Relaxed structures: Nb4InTe4Se4

One point defect at a time was put into Nb4InTe4Se4: Nb-on-Se antisite; Nb vacancy. The perfect cell has 52 atoms. Its lattice was held, and the atoms relaxed.

Nb4InTe4Se4 (F-43m), relaxed in PBEsol:
{"group": "F-43m", "cell": {"a": 11.032}, "sites": [["In", "4a", 0, 0, 0], ["Nb", "16e", 0.0976, 0.0976, 0.4024], ["Se", "16e", 0.1288, 0.1288, 0.6288], ["Te", "16e", 0.1412, 0.1412, 0.1412]]}

A neutral Nb-on-Se antisite in Nb4InTe4Se4 (F-43m), 52-atom cell, relaxed in r2SCAN:
{"group": "R3m", "cell": {"a": 15.812, "c": 19.365}, "sites": [["In", "3a", 0, 0, 0.9978], ["In", "9b", 0.1668, 0.3336, 0.3346], ["Nb", "3a", 0, 0, 0.4005], ["Nb", "3a", 0, 0, 0.6443], ["Nb", "9b", 0.0049, 0.5024, 0.4045], ["Nb", "9b", 0.0624, 0.1247, 0.5412], ["Nb", "9b", 0.1995, 0.0998, 0.1987], ["Nb", "18c", 0.0373, 0.2621, 0.861], ["Se", "9b", 0.0769, 0.1538, 0.7848], ["Se", "9b", 0.1658, 0.0829, 0.4573], ["Se", "9b", 0.1672, 0.3344, 0.9568], ["Se", "18c", 0.002, 0.2499, 0.1259], ["Te", "3a", 0, 0, 0.1386], ["Te", "9b", 0.0733, 0.1467, 0.2865], ["Te", "9b", 0.1671, 0.3342, 0.4739], ["Te", "9b", 0.1871, 0.0936, 0.9531], ["Te", "18c", 0.0197, 0.2597, 0.6205]]}

A neutral Nb-on-Se antisite in Nb4InTe4Se4 (F-43m), 52-atom cell, relaxed in PBEsol:
{"group": "R3m", "cell": {"a": 15.601, "c": 19.108}, "sites": [["In", "3a", 0, 0, 0.999], ["In", "9b", 0, 0.5, 0.0012], ["Nb", "3a", 0, 0, 0.402], ["Nb", "3a", 0, 0, 0.6477], ["Nb", "9b", 0.0037, 0.5019, 0.403], ["Nb", "9b", 0.0626, 0.1252, 0.5416], ["Nb", "9b", 0.2002, 0.1001, 0.1991], ["Nb", "18c", 0.0367, 0.2624, 0.8611], ["Se", "9b", 0.0004, 0.5002, 0.6251], ["Se", "9b", 0.0765, 0.153, 0.7831], ["Se", "9b", 0.1686, 0.0843, 0.458], ["Se", "18c", 0.004, 0.2507, 0.125], ["Te", "3a", 0, 0, 0.1404], ["Te", "9b", 0.0008, 0.5004, 0.1418], ["Te", "9b", 0.0724, 0.1448, 0.2867], ["Te", "9b", 0.1882, 0.0941, 0.9523], ["Te", "18c", 0.021, 0.2615, 0.6197]]}

A neutral Nb vacancy in Nb4InTe4Se4 (F-43m), 52-atom cell, relaxed in r2SCAN:
{"group": "R3m", "cell": {"a": 15.812, "c": 19.365}, "sites": [["In", "3a", 0, 0, 0.9997], ["In", "9b", 0.1667, 0.3334, 0.332], ["Nb", "9b", 0.0038, 0.5019, 0.4015], ["Nb", "9b", 0.0644, 0.1288, 0.5342], ["Nb", "9b", 0.2, 0.1, 0.2019], ["Nb", "18c", 0.0389, 0.2666, 0.8648], ["Se", "3a", 0, 0, 0.6311], ["Se", "9b", 0.0801, 0.1602, 0.7894], ["Se", "9b", 0.1678, 0.3355, 0.9609], ["Se", "9b", 0.1696, 0.0848, 0.4657], ["Se", "18c", 0.0846, 0.4176, 0.7901], ["Te", "3a", 0, 0, 0.1399], ["Te", "9b", 0.0001, 0.5, 0.1392], ["Te", "9b", 0.0751, 0.1502, 0.2811], ["Te", "9b", 0.1865, 0.0933, 0.9531], ["Te", "18c", 0.0213, 0.2626, 0.6201]]}

A neutral Nb vacancy in Nb4InTe4Se4 (F-43m), 52-atom cell, relaxed in PBEsol:
{"group": "R3m", "cell": {"a": 15.601, "c": 19.108}, "sites": [["In", "3a", 0, 0, 0.9986], ["In", "9b", 0.0014, 0.5007, 0.9982], ["Nb", "9b", 0.0012, 0.5006, 0.4022], ["Nb", "9b", 0.0641, 0.1283, 0.535], ["Nb", "9b", 0.2005, 0.1003, 0.1997], ["Nb", "18c", 0.0367, 0.267, 0.8648], ["Se", "3a", 0, 0, 0.6336], ["Se", "9b", 0.0798, 0.1596, 0.7895], ["Se", "9b", 0.1675, 0.335, 0.9613], ["Se", "9b", 0.1708, 0.0854, 0.4645], ["Se", "18c", 0.004, 0.2517, 0.1232], ["Te", "3a", 0, 0, 0.1397], ["Te", "9b", 0.0015, 0.5008, 0.1402], ["Te", "9b", 0.0733, 0.1465, 0.2818], ["Te", "9b", 0.1883, 0.0941, 0.9524], ["Te", "18c", 0.0228, 0.2632, 0.6205]]}
